Relaxed structures: Fm-3m Ni(100) on Pbam Ti9Se2(010)

4 cells of Ni(100) on 1 of Ti9Se2(010), with [001] along [001]; the film is strained by +0.0% and −2.0% in the plane and +1.1% along its normal. The learned potential PET-MAD placed the film on the substrate, for up to three pairs of terminations. DFT then relaxed up to 6 Å on each side of the interface, with the rest of the substrate held and the rest of the film rigid, and the same atoms of each slab alone.

The interface (28 Ni, 4 Se and 18 Ti atoms), relaxed in r2SCAN+rVV10:
50
Lattice="3.4688 0 0 0 6.7962 0 0 0 40.32" pbc="T T F"
Se 1.731 6.756 7.241
Ti 3.464 1.939 7.436
Ti 1.735 4.101 8.119
Ti 3.468 6.102 9.054
Ti 1.734 1.541 9.464
Ti 0.002 3.45 10.124
Ti 1.734 5.303 11.091
Ti 0 0.72 11.459
Ti 1.734 2.741 12.357
Se 1.734 0.122 13.239
Ti 0 4.892 13.431
Ti 0 1.494 14.683
Se 1.734 3.52 14.875
Ti 1.734 6.139 15.757
Ti 0.001 4.122 16.65
Ti 1.736 1.862 17.008
Ti 0.003 0.168 18.154
Ti 1.737 5.052 18.444
Ti 0.004 2.718 18.998
Ti 1.738 0.853 20.486
Se 1.738 3.509 20.732
Ti 0.004 5.458 20.704
Ni 0.005 0.5 22.489
Ni 1.739 2.153 22.643
Ni 1.739 5.637 22.552
Ni 0.005 3.868 22.67
Ni 1.739 0.48 24.329
Ni 0.005 5.602 24.337
Ni 0.005 2.151 24.367
Ni 1.74 3.9 24.358
Ni 0.005 0.473 26.096
Ni 1.74 2.175 26.087
Ni 0.005 3.889 26.076
Ni 1.74 5.588 26.093
Ni 1.74 0.482 27.838
Ni 0.005 2.181 27.838
Ni 1.74 3.88 27.838
Ni 0.005 5.579 27.838
Ni 0.005 0.482 29.593
Ni 1.74 2.181 29.593
Ni 0.005 3.88 29.593
Ni 1.74 5.579 29.593
Ni 1.74 0.482 31.347
Ni 0.005 2.181 31.347
Ni 1.74 3.88 31.347
Ni 0.005 5.579 31.347
Ni 0.005 0.482 33.101
Ni 1.74 2.181 33.101
Ni 0.005 3.88 33.101
Ni 1.74 5.579 33.101

The slab of Pbam Ti9Se2(010) alone (4 Se and 18 Ti atoms), relaxed in r2SCAN+rVV10:
22
Lattice="3.4688 0 0 0 6.7962 0 0 0 26.88" pbc="T T F"
Se 1.731 6.756 6.626
Ti 3.464 1.939 6.821
Ti 1.735 4.101 7.504
Ti 3.468 6.102 8.439
Ti 1.734 1.541 8.848
Ti 0.002 3.45 9.509
Ti 1.734 5.303 10.476
Ti 0 0.72 10.844
Ti 1.734 2.741 11.742
Se 1.734 0.122 12.623
Ti 0 4.892 12.816
Ti 0 1.494 14.067
Se 1.734 3.52 14.26
Ti 1.734 6.139 15.142
Ti 0 4.136 16.08
Ti 1.735 1.905 16.436
Ti 0 0.12 17.36
Ti 1.735 4.985 18.05
Ti 0 2.679 18.482
Ti 1.735 0.654 19.405
Ti 0 5.303 20.085
Se 1.735 3.341 20.348

The strained slab of Fm-3m Ni(100) alone (28 Ni atoms), relaxed in r2SCAN+rVV10:
28
Lattice="3.4688 0 0 0 6.7962 0 0 0 24" pbc="T T F"
Ni 0.005 0.476 6.78
Ni 1.739 2.175 6.78
Ni 0.005 3.874 6.78
Ni 1.739 5.573 6.78
Ni 1.739 0.476 8.476
Ni 0.005 2.175 8.476
Ni 1.739 3.874 8.476
Ni 0.005 5.573 8.476
Ni 0.005 0.476 10.244
Ni 1.739 2.175 10.244
Ni 0.005 3.874 10.244
Ni 1.739 5.573 10.244
Ni 1.739 0.476 12
Ni 0.005 2.175 12
Ni 1.739 3.874 12
Ni 0.005 5.573 12
Ni 0.005 0.476 13.754
Ni 1.739 2.175 13.754
Ni 0.005 3.874 13.754
Ni 1.739 5.573 13.754
Ni 1.739 0.476 15.508
Ni 0.005 2.175 15.508
Ni 1.739 3.874 15.508
Ni 0.005 5.573 15.508
Ni 0.005 0.476 17.262
Ni 1.739 2.175 17.262
Ni 0.005 3.874 17.262
Ni 1.739 5.573 17.262
